Relaxed crystal structures

V2In2N (R-3m), relaxed in r2SCAN:
{"group": "R-3m", "cell": {"a": 3.166, "c": 27.566}, "sites": [["V", "6c", 0, 0, 0.3005], ["In", "6c", 0, 0, 0.449], ["N", "3a", 0, 0, 0]]}

V2In2N (R-3m), no spin, relaxed in r2SCAN:
{"group": "R-3m", "cell": {"a": 3.16, "c": 27.277}, "sites": [["V", "6c", 0, 0, 0.3019], ["In", "6c", 0, 0, 0.4484], ["N", "3a", 0, 0, 0]]}

InTi2N2 (P4/nmm), relaxed in r2SCAN:
{"group": "P4/nmm", "origin": 2, "cell": {"a": 2.972, "c": 14.806}, "sites": [["Ti", "2c", 0.25, 0.25, 0.0712], ["Ti", "2c", 0.25, 0.25, 0.7882], ["N", "2c", 0.25, 0.25, 0.9265], ["N", "2c", 0.25, 0.25, 0.2145], ["In", "2c", 0.25, 0.25, 0.3997]]}

InZr2N2 (P4/nmm), relaxed in r2SCAN:
{"group": "P4/nmm", "origin": 2, "cell": {"a": 3.189, "c": 15.138}, "sites": [["Zr", "2c", 0.25, 0.25, 0.0755], ["Zr", "2c", 0.25, 0.25, 0.7656], ["N", "2c", 0.25, 0.25, 0.916], ["N", "2c", 0.25, 0.25, 0.2224], ["In", "2c", 0.25, 0.25, 0.4073]]}

InZr2N2 (P4/nmm), relaxed in r2SCAN:
{"group": "P4/nmm", "origin": 2, "cell": {"a": 3.192, "c": 15.588}, "sites": [["N", "2c", 0.25, 0.25, 0.0816], ["N", "2c", 0.25, 0.25, 0.7824], ["Zr", "2c", 0.25, 0.25, 0.9277], ["Zr", "2c", 0.25, 0.25, 0.2249], ["In", "2c", 0.25, 0.25, 0.4258]]}

InTi2N2 (P4/nmm), relaxed in r2SCAN:
{"group": "P4/nmm", "origin": 2, "cell": {"a": 2.965, "c": 15.032}, "sites": [["N", "2c", 0.25, 0.25, 0.0728], ["N", "2c", 0.25, 0.25, 0.7895], ["Ti", "2c", 0.25, 0.25, 0.9293], ["Ti", "2c", 0.25, 0.25, 0.2102], ["In", "2c", 0.25, 0.25, 0.4156]]}

InZr2N2 (P4/nmm), relaxed in HSEsol:
{"group": "P4/nmm", "origin": 2, "cell": {"a": 3.158, "c": 15.439}, "sites": [["N", "2c", 0.25, 0.25, 0.0815], ["N", "2c", 0.25, 0.25, 0.7829], ["Zr", "2c", 0.25, 0.25, 0.928], ["Zr", "2c", 0.25, 0.25, 0.2243], ["In", "2c", 0.25, 0.25, 0.4254]]}

In2Nb4N3 (P-6m2), relaxed in r2SCAN:
{"group": "P-6m2", "cell": {"a": 3, "c": 16.364}, "sites": [["N", "1a", 0, 0, 0], ["N", "2g", 0, 0, 0.1742], ["Nb", "2h", "1/3", "2/3", 0.0878], ["Nb", "2h", "1/3", "2/3", 0.2618], ["In", "2i", "2/3", "1/3", 0.4123]]}

In2Mo4N3 (P-6m2), relaxed in r2SCAN:
{"group": "P-6m2", "cell": {"a": 2.923, "c": 16.029}, "sites": [["N", "1a", 0, 0, 0], ["N", "2g", 0, 0, 0.1734], ["Mo", "2h", "1/3", "2/3", 0.0869], ["Mo", "2h", "1/3", "2/3", 0.2596], ["In", "2i", "2/3", "1/3", 0.4095]]}

In2Ta4N3 (P-6m2), relaxed in HSEsol:
{"group": "P-6m2", "cell": {"a": 2.952, "c": 16.287}, "sites": [["N", "1a", 0, 0, 0], ["N", "2g", 0, 0, 0.1741], ["Ta", "2h", "1/3", "2/3", 0.0877], ["Ta", "2h", "1/3", "2/3", 0.262], ["In", "2i", "2/3", "1/3", 0.4127]]}

InZr2N2 (R3m), relaxed in r2SCAN:
{"group": "R3m", "cell": {"a": 3.258, "c": 50.236}, "sites": [["Zr", "3a", 0, 0, 0], ["Zr", "3a", 0, 0, 0.7178], ["Zr", "3a", 0, 0, 0.4378], ["Zr", "3a", 0, 0, 0.1593], ["N", "3a", 0, 0, 0.3589], ["N", "3a", 0, 0, 0.078], ["N", "3a", 0, 0, 0.7971], ["N", "3a", 0, 0, 0.5118], ["In", "3a", 0, 0, 0.5572], ["In", "3a", 0, 0, 0.6172]]}

InZr2N2 (P4/nmm), relaxed in r2SCAN:
{"group": "P4/nmm", "origin": 2, "cell": {"a": 3.221, "c": 29.609}, "sites": [["Zr", "2c", 0.25, 0.25, 0.2719], ["Zr", "2c", 0.25, 0.25, 0.1168], ["Zr", "2c", 0.25, 0.25, 0.9618], ["Zr", "2c", 0.25, 0.25, 0.8061], ["N", "2c", 0.25, 0.25, 0.1963], ["N", "2c", 0.25, 0.25, 0.0397], ["N", "2c", 0.25, 0.25, 0.8843], ["N", "2c", 0.25, 0.25, 0.7297], ["In", "2c", 0.25, 0.25, 0.3791], ["In", "2c", 0.25, 0.25, 0.542]]}
